Relaxed structures from a DFT study of SiClN(C(CH3)(NCH(CH3)2))(CH(CH3)2) adsorbed on Co/Si-terminated CoSi(100)

They can include metastable forms and reference structures, such as a clean host or a free molecule. Learned potentials proposed many of the starting structures, and made any amorphous part.

A slab (C8ClCo64H17N2Si65), relaxed in rev-vdW-DF2 with the first 64 atoms held:
157
Lattice="12.4992 0 0 0 12.4992 0 0 0 25" pbc="T T F"
Co 0 2.219 6
Co 6.25 2.219 6
Co 3.125 5.344 6
Co 9.374 5.344 6
Co 0 8.469 6
Co 6.25 8.469 6
Co 3.125 11.594 6
Co 9.374 11.594 6
Si 0.983 0 6.055
Si 7.232 0 6.055
Si 4.107 3.125 6.055
Si 10.357 3.125 6.055
Si 0.983 6.25 6.055
Si 7.232 6.25 6.055
Si 4.107 9.374 6.055
Si 10.357 9.374 6.055
Si 4.687 0.58 6.874
Si 10.937 0.58 6.874
Co 2.468 1.562 6.929
Co 8.718 1.562 6.929
Si 1.562 3.704 6.874
Si 7.812 3.704 6.874
Co 5.593 4.687 6.929
Co 11.842 4.687 6.929
Si 4.687 6.829 6.874
Si 10.937 6.829 6.874
Co 2.468 7.812 6.929
Co 8.718 7.812 6.929
Si 1.562 9.954 6.874
Si 7.812 9.954 6.874
Co 5.593 10.937 6.929
Co 11.842 10.937 6.929
Co 4.687 2.468 8.21
Co 10.937 2.468 8.21
Co 1.562 5.593 8.21
Co 7.812 5.593 8.21
Co 4.687 8.718 8.21
Co 10.937 8.718 8.21
Co 1.562 11.842 8.21
Co 7.812 11.842 8.21
Si 0.58 1.562 8.264
Si 6.829 1.562 8.264
Si 3.704 4.687 8.264
Si 9.954 4.687 8.264
Si 0.58 7.812 8.264
Si 6.829 7.812 8.264
Si 3.704 10.937 8.264
Si 9.954 10.937 8.264
Co 5.344 0 9.139
Co 11.594 0 9.139
Si 3.125 0.983 9.084
Si 9.374 0.983 9.084
Co 2.219 3.125 9.139
Co 8.469 3.125 9.139
Si 0 4.107 9.084
Si 6.25 4.107 9.084
Co 5.344 6.25 9.139
Co 11.594 6.25 9.139
Si 3.125 7.232 9.084
Si 9.374 7.232 9.084
Co 2.219 9.374 9.139
Co 8.469 9.374 9.139
Si 0 10.357 9.084
Si 6.25 10.357 9.084
Co 0.019 2.231 10.435
Co 6.27 2.217 10.421
Co 3.115 5.33 10.442
Co 9.381 5.333 10.421
Co 0.01 8.47 10.418
Co 6.255 8.462 10.424
Co 3.138 11.599 10.425
Co 9.386 11.595 10.425
Si 0.986 0.003 10.49
Si 7.236 0.001 10.492
Si 4.11 3.125 10.483
Si 10.365 3.128 10.502
Si 0.971 6.229 10.53
Si 7.231 6.245 10.495
Si 4.104 9.367 10.494
Si 10.354 9.388 10.475
Si 4.71 0.564 11.289
Si 10.948 0.574 11.303
Co 8.744 1.542 11.31
Co 2.477 1.561 11.337
Si 1.594 3.698 11.341
Si 7.822 3.698 11.303
Co 5.607 4.656 11.305
Si 4.686 6.811 11.3
Si 10.921 6.838 11.26
Co 2.469 7.766 11.328
Co 8.72 7.791 11.306
Si 7.812 9.943 11.301
Si 1.574 9.951 11.294
Co 5.609 10.901 11.306
Co 11.861 10.917 11.305
Co 11.87 4.665 11.358
Co 4.75 2.473 12.585
Co 10.992 2.484 12.635
Co 7.86 5.618 12.618
Co 4.733 8.726 12.609
Co 10.951 8.758 12.574
Co 1.608 11.85 12.613
Co 7.856 11.86 12.607
Si 0.623 1.508 12.839
Si 3.732 4.636 12.842
Co 1.572 5.568 12.778
Si 0.566 7.88 12.778
Si 9.979 10.925 12.829
Si 6.871 1.548 12.853
Si 9.99 4.686 12.853
Si 6.855 7.788 12.857
Si 3.743 10.9 12.857
Si 3.239 0.884 13.426
Co 8.468 3.079 13.406
Co 5.326 6.184 13.403
Co 11.572 6.268 13.391
Co 2.203 9.318 13.401
Co 8.458 9.327 13.415
Co 5.354 12.44 13.388
Co 11.577 12.444 13.417
Si 9.461 0.943 13.464
Si 0.085 3.91 13.541
Si 6.351 4.066 13.465
Si 3.221 7.179 13.472
Si 9.465 7.216 13.479
Si 0.086 10.327 13.477
Si 6.343 10.315 13.475
Co 2.265 2.99 13.554
Si 0.598 5.969 14.867
H 4.283 2.652 15.236
H 10.665 4.268 15.371
N 2.326 3.183 15.502
N 0.204 4.162 15.574
H 11.409 1.871 15.815
C 3.655 2.843 16.118
C 1.342 3.614 16.237
C 11.33 4.013 16.214
H 4.274 4.923 16.186
H 3.12 0.745 16.326
Cl 1.577 6.922 16.489
H 9.939 2.428 16.63
C 11.031 2.561 16.584
C 4.329 4.025 16.821
C 3.643 1.528 16.899
H 4.681 1.192 17.042
H 5.394 3.781 16.955
H 11.181 6.048 16.985
C 10.987 5.017 17.314
H 9.907 4.936 17.514
H 11.44 2.262 17.56
C 1.358 3.708 17.736
H 3.915 4.275 17.806
H 3.171 1.593 17.889
H 1.331 4.764 18.041
H 0.48 3.214 18.165
H 2.243 3.243 18.164
H 11.516 4.842 18.258

A slab (C8ClCo64H17N2Si65), relaxed in rev-vdW-DF2 with the first 64 atoms held:
157
Lattice="12.4992 0 0 0 12.4992 0 0 0 25" pbc="T T F"
Co 0 2.219 6
Co 6.25 2.219 6
Co 3.125 5.344 6
Co 9.374 5.344 6
Co 0 8.469 6
Co 6.25 8.469 6
Co 3.125 11.594 6
Co 9.374 11.594 6
Si 0.983 0 6.055
Si 7.232 0 6.055
Si 4.107 3.125 6.055
Si 10.357 3.125 6.055
Si 0.983 6.25 6.055
Si 7.232 6.25 6.055
Si 4.107 9.374 6.055
Si 10.357 9.374 6.055
Si 4.687 0.58 6.874
Si 10.937 0.58 6.874
Co 2.468 1.562 6.929
Co 8.718 1.562 6.929
Si 1.562 3.704 6.874
Si 7.812 3.704 6.874
Co 5.593 4.687 6.929
Co 11.842 4.687 6.929
Si 4.687 6.829 6.874
Si 10.937 6.829 6.874
Co 2.468 7.812 6.929
Co 8.718 7.812 6.929
Si 1.562 9.954 6.874
Si 7.812 9.954 6.874
Co 5.593 10.937 6.929
Co 11.842 10.937 6.929
Co 4.687 2.468 8.21
Co 10.937 2.468 8.21
Co 1.562 5.593 8.21
Co 7.812 5.593 8.21
Co 4.687 8.718 8.21
Co 10.937 8.718 8.21
Co 1.562 11.842 8.21
Co 7.812 11.842 8.21
Si 0.58 1.562 8.264
Si 6.829 1.562 8.264
Si 3.704 4.687 8.264
Si 9.954 4.687 8.264
Si 0.58 7.812 8.264
Si 6.829 7.812 8.264
Si 3.704 10.937 8.264
Si 9.954 10.937 8.264
Co 5.344 0 9.139
Co 11.594 0 9.139
Si 3.125 0.983 9.084
Si 9.374 0.983 9.084
Co 2.219 3.125 9.139
Co 8.469 3.125 9.139
Si 0 4.107 9.084
Si 6.25 4.107 9.084
Co 5.344 6.25 9.139
Co 11.594 6.25 9.139
Si 3.125 7.232 9.084
Si 9.374 7.232 9.084
Co 2.219 9.374 9.139
Co 8.469 9.374 9.139
Si 0 10.357 9.084
Si 6.25 10.357 9.084
Co 0.013 2.217 10.425
Co 6.258 2.204 10.433
Co 3.128 5.334 10.424
Co 9.381 5.354 10.425
Co 0.009 8.457 10.425
Co 6.263 8.473 10.418
Co 3.145 11.592 10.433
Co 9.388 11.596 10.443
Si 0.99 0.003 10.491
Si 7.244 0.012 10.485
Si 4.106 3.114 10.494
Si 10.353 3.117 10.502
Si 0.976 6.244 10.496
Si 7.232 6.261 10.495
Si 4.105 9.374 10.484
Si 10.362 9.368 10.489
Si 4.71 0.561 11.34
Si 10.946 0.57 11.308
Co 2.493 1.533 11.318
Co 8.744 1.527 11.341
Si 1.566 3.689 11.307
Si 7.811 3.706 11.278
Co 5.602 4.659 11.297
Co 11.852 4.657 11.311
Si 4.685 6.805 11.294
Si 10.93 6.82 11.315
Co 2.477 7.781 11.312
Co 8.716 7.822 11.341
Si 1.574 9.94 11.3
Si 7.838 9.973 11.283
Co 5.62 10.932 11.301
Co 11.887 10.902 11.289
Co 4.73 2.48 12.624
Co 10.973 2.467 12.62
Co 1.595 5.606 12.615
Co 7.856 5.627 12.616
Co 4.701 8.7 12.59
Co 10.965 8.735 12.618
Co 1.626 11.866 12.61
Co 7.926 11.89 12.682
Si 6.849 1.545 12.809
Si 0.61 1.555 12.847
Si 3.726 4.666 12.841
Si 9.982 4.684 12.829
Si 0.599 7.792 12.84
Si 3.723 10.918 12.836
Si 10.055 10.917 12.795
Si 6.87 7.757 12.867
Co 8.453 3.099 13.342
Si 6.257 10.186 13.331
Co 2.215 3.071 13.416
Si 6.338 4.074 13.44
Co 5.327 6.184 13.401
Co 11.572 6.201 13.42
Co 2.207 9.317 13.408
Co 11.624 12.442 13.384
Si 3.232 0.941 13.483
Si 0.084 4.065 13.472
Si 3.201 7.173 13.477
Si 9.443 7.23 13.532
Co 8.426 9.387 13.472
Si 0.104 10.319 13.463
Co 5.39 12.358 13.504
Si 9.511 0.966 13.698
Si 8.136 11.153 14.789
H 8.985 3.176 15.074
N 9.32 1.209 15.637
H 10.078 9.584 15.764
Cl 6.358 12.014 15.853
C 9.121 2.623 16.049
H 11.265 2.995 16.122
N 9.377 11.47 16.078
H 6.98 2.376 16.312
H 12.021 11.151 16.338
C 9.553 0.235 16.513
H 10.25 4.398 16.515
C 10.352 3.309 16.648
C 10.052 10.262 16.637
C 7.827 2.853 16.824
H 7.632 3.935 16.88
H 12.029 9.523 17.039
C 11.505 10.491 17.054
H 8.198 9.351 17.318
H 10.47 3.114 17.722
C 9.206 9.566 17.704
C 9.992 0.499 17.925
H 7.87 2.467 17.853
H 11.055 0.781 17.952
H 9.675 8.609 17.975
H 11.612 10.907 18.065
H 9.419 1.325 18.357
H 9.104 10.167 18.62
H 9.842 12.116 18.552

A slab (C8ClCo64H17N2Si65), relaxed in rev-vdW-DF2 with the first 64 atoms held:
157
Lattice="12.4992 0 0 0 12.4992 0 0 0 25" pbc="T T F"
Co 0 2.219 6
Co 6.25 2.219 6
Co 3.125 5.344 6
Co 9.374 5.344 6
Co 0 8.469 6
Co 6.25 8.469 6
Co 3.125 11.594 6
Co 9.374 11.594 6
Si 0.983 0 6.055
Si 7.232 0 6.055
Si 4.107 3.125 6.055
Si 10.357 3.125 6.055
Si 0.983 6.25 6.055
Si 7.232 6.25 6.055
Si 4.107 9.374 6.055
Si 10.357 9.374 6.055
Si 4.687 0.58 6.874
Si 10.937 0.58 6.874
Co 2.468 1.562 6.929
Co 8.718 1.562 6.929
Si 1.562 3.704 6.874
Si 7.812 3.704 6.874
Co 5.593 4.687 6.929
Co 11.842 4.687 6.929
Si 4.687 6.829 6.874
Si 10.937 6.829 6.874
Co 2.468 7.812 6.929
Co 8.718 7.812 6.929
Si 1.562 9.954 6.874
Si 7.812 9.954 6.874
Co 5.593 10.937 6.929
Co 11.842 10.937 6.929
Co 4.687 2.468 8.21
Co 10.937 2.468 8.21
Co 1.562 5.593 8.21
Co 7.812 5.593 8.21
Co 4.687 8.718 8.21
Co 10.937 8.718 8.21
Co 1.562 11.842 8.21
Co 7.812 11.842 8.21
Si 0.58 1.562 8.264
Si 6.829 1.562 8.264
Si 3.704 4.687 8.264
Si 9.954 4.687 8.264
Si 0.58 7.812 8.264
Si 6.829 7.812 8.264
Si 3.704 10.937 8.264
Si 9.954 10.937 8.264
Co 5.344 0 9.139
Co 11.594 0 9.139
Si 3.125 0.983 9.084
Si 9.374 0.983 9.084
Co 2.219 3.125 9.139
Co 8.469 3.125 9.139
Si 0 4.107 9.084
Si 6.25 4.107 9.084
Co 5.344 6.25 9.139
Co 11.594 6.25 9.139
Si 3.125 7.232 9.084
Si 9.374 7.232 9.084
Co 2.219 9.374 9.139
Co 8.469 9.374 9.139
Si 0 10.357 9.084
Si 6.25 10.357 9.084
Co 0.019 2.223 10.416
Co 6.268 2.223 10.427
Co 3.132 5.341 10.425
Co 9.387 5.341 10.432
Co 0.011 8.474 10.429
Co 6.257 8.463 10.426
Co 3.142 11.588 10.421
Co 9.387 11.595 10.425
Si 7.232 0 10.486
Si 4.11 3.126 10.492
Si 10.363 3.144 10.464
Si 0.976 6.245 10.504
Si 7.231 6.254 10.486
Si 4.103 9.372 10.496
Si 10.36 9.379 10.502
Si 0.995 12.496 10.487
Si 10.954 0.543 11.287
Si 4.703 0.569 11.298
Co 2.513 1.532 11.299
Co 8.705 1.578 11.323
Si 1.567 3.692 11.303
Si 7.838 3.696 11.329
Co 5.608 4.668 11.298
Si 4.684 6.822 11.303
Si 10.949 6.833 11.306
Co 2.476 7.781 11.316
Co 8.726 7.793 11.306
Si 1.57 9.942 11.311
Si 7.813 9.939 11.3
Co 5.609 10.909 11.308
Co 11.856 10.933 11.349
Co 11.854 4.656 11.374
Co 10.969 2.4 12.53
Co 4.76 2.498 12.618
Co 1.602 5.602 12.618
Co 7.832 5.597 12.61
Co 4.726 8.738 12.614
Co 10.98 8.746 12.627
Co 7.849 11.842 12.6
Co 1.627 11.862 12.604
Si 0.631 1.54 12.78
Si 6.888 1.566 12.823
Si 3.728 4.682 12.848
Si 9.931 4.699 12.781
Si 0.603 7.792 12.872
Si 6.853 7.801 12.852
Si 3.747 10.925 12.857
Si 10.004 10.896 12.874
Si 9.42 0.838 13.381
Co 2.238 3.055 13.387
Si 6.31 4.095 13.436
Co 5.33 6.213 13.413
Co 11.547 6.214 13.418
Co 2.215 9.328 13.412
Co 8.45 9.328 13.415
Co 5.354 12.465 13.395
Si 3.24 0.942 13.473
Si 3.211 7.192 13.481
Si 9.437 7.216 13.451
Si 0.106 10.34 13.508
Si 6.331 10.321 13.477
Co 11.583 12.463 13.51
Si 0.141 4.064 13.589
Co 8.638 2.952 13.732
Si 10.837 3.033 14.732
H 6.607 1.751 15.196
H 11.833 6.091 15.524
Cl 11.545 1.061 15.681
N 8.204 2.938 15.708
C 7.003 2.157 16.139
N 10.265 3.854 16.221
H 5.822 3.996 16.308
H 10.301 6.583 16.325
H 8.145 0.335 16.423
H 4.891 2.493 16.439
H 0.59 3.943 16.426
C 11.281 6.114 16.493
C 9 3.486 16.605
C 5.839 2.977 16.723
C 7.381 0.921 16.957
H 6.492 0.283 17.078
C 11.139 4.705 17.071
H 11.869 6.753 17.17
C 12.496 4.056 17.347
H 5.852 3.052 17.82
H 12.378 3.062 17.801
H 7.767 1.161 17.958
C 8.614 3.716 18.042
H 0.569 4.692 18.037
H 10.634 4.814 18.04
H 8.522 4.796 18.238
H 7.659 3.258 18.285
H 9.378 3.312 18.722

A slab (C8ClCo64H17N2Si65), relaxed in rev-vdW-DF2 with the first 64 atoms held:
157
Lattice="12.4992 0 0 0 12.4992 0 0 0 25" pbc="T T F"
Co 0 2.219 6
Co 6.25 2.219 6
Co 3.125 5.344 6
Co 9.374 5.344 6
Co 0 8.469 6
Co 6.25 8.469 6
Co 3.125 11.594 6
Co 9.374 11.594 6
Si 0.983 0 6.055
Si 7.232 0 6.055
Si 4.107 3.125 6.055
Si 10.357 3.125 6.055
Si 0.983 6.25 6.055
Si 7.232 6.25 6.055
Si 4.107 9.374 6.055
Si 10.357 9.374 6.055
Si 4.687 0.58 6.874
Si 10.937 0.58 6.874
Co 2.468 1.562 6.929
Co 8.718 1.562 6.929
Si 1.562 3.704 6.874
Si 7.812 3.704 6.874
Co 5.593 4.687 6.929
Co 11.842 4.687 6.929
Si 4.687 6.829 6.874
Si 10.937 6.829 6.874
Co 2.468 7.812 6.929
Co 8.718 7.812 6.929
Si 1.562 9.954 6.874
Si 7.812 9.954 6.874
Co 5.593 10.937 6.929
Co 11.842 10.937 6.929
Co 4.687 2.468 8.21
Co 10.937 2.468 8.21
Co 1.562 5.593 8.21
Co 7.812 5.593 8.21
Co 4.687 8.718 8.21
Co 10.937 8.718 8.21
Co 1.562 11.842 8.21
Co 7.812 11.842 8.21
Si 0.58 1.562 8.264
Si 6.829 1.562 8.264
Si 3.704 4.687 8.264
Si 9.954 4.687 8.264
Si 0.58 7.812 8.264
Si 6.829 7.812 8.264
Si 3.704 10.937 8.264
Si 9.954 10.937 8.264
Co 5.344 0 9.139
Co 11.594 0 9.139
Si 3.125 0.983 9.084
Si 9.374 0.983 9.084
Co 2.219 3.125 9.139
Co 8.469 3.125 9.139
Si 0 4.107 9.084
Si 6.25 4.107 9.084
Co 5.344 6.25 9.139
Co 11.594 6.25 9.139
Si 3.125 7.232 9.084
Si 9.374 7.232 9.084
Co 2.219 9.374 9.139
Co 8.469 9.374 9.139
Si 0 10.357 9.084
Si 6.25 10.357 9.084
Co 0.015 2.219 10.427
Co 6.265 2.213 10.423
Co 3.141 5.345 10.419
Co 9.391 5.347 10.427
Co 0.011 8.466 10.428
Co 6.257 8.467 10.425
Co 3.137 11.599 10.429
Co 9.383 11.587 10.426
Si 0.986 0.004 10.503
Si 4.119 3.122 10.489
Si 10.357 3.122 10.485
Si 0.988 6.268 10.461
Si 7.234 6.251 10.493
Si 4.101 9.37 10.504
Si 10.355 9.378 10.488
Si 7.229 12.496 10.496
Si 4.695 0.57 11.312
Si 10.94 0.561 11.301
Co 8.733 1.533 11.308
Co 2.483 1.558 11.346
Si 1.581 3.669 11.291
Si 7.826 3.694 11.297
Co 5.634 4.658 11.3
Co 11.834 4.697 11.317
Si 4.69 6.817 11.307
Si 10.961 6.816 11.332
Co 8.733 7.792 11.301
Si 7.811 9.946 11.305
Si 1.574 9.958 11.299
Co 5.601 10.908 11.317
Co 11.855 10.915 11.31
Co 2.489 7.776 11.364
Co 1.588 5.536 12.537
Co 4.75 2.493 12.609
Co 10.972 2.464 12.596
Co 7.884 5.623 12.619
Co 4.731 8.732 12.618
Co 10.959 8.722 12.61
Co 1.61 11.873 12.629
Co 7.853 11.863 12.614
Si 3.752 4.675 12.787
Si 10.007 4.684 12.813
Si 0.561 7.825 12.757
Si 6.855 7.808 12.844
Si 0.631 1.524 12.879
Si 6.871 1.551 12.852
Si 3.732 10.921 12.877
Si 9.98 10.922 12.853
Co 8.478 3.088 13.394
Si 0.044 3.963 13.378
Co 5.364 6.184 13.392
Si 9.438 7.218 13.446
Co 2.179 9.343 13.397
Co 8.456 9.337 13.417
Co 11.579 12.448 13.414
Co 5.341 12.457 13.414
Si 9.457 0.944 13.476
Si 3.23 0.972 13.507
Co 2.204 3.098 13.51
Si 6.365 4.069 13.472
Si 0.08 10.335 13.462
Si 6.338 10.319 13.482
Si 3.28 7.214 13.613
Co 11.724 6.071 13.69
Si 1.474 6.163 14.717
H 9.707 4.855 15.209
N 11.328 6.029 15.681
H 2.012 8.722 15.671
Cl 2.134 4.283 15.752
H 11.378 3.361 16.141
C 10.193 5.18 16.143
N 0.813 7.113 16.081
H 12.242 9.545 16.438
C 12.107 6.65 16.543
H 8.904 6.911 16.478
C 1.531 8.309 16.59
C 10.67 3.884 16.802
H 8.152 5.337 16.802
C 9.084 5.914 16.91
H 9.807 3.219 16.959
H 3.34 7.214 17.091
C 0.615 9.42 17.1
H 1.175 10.366 17.092
C 2.665 7.952 17.55
H 11.162 4.038 17.773
H 3.251 8.852 17.788
H 9.283 6.027 17.983
C 11.787 6.816 18.007
H 0.259 9.254 18.125
H 11.036 7.604 18.161
H 11.384 5.888 18.423
H 2.287 7.528 18.493
H 0.19 7.073 18.569
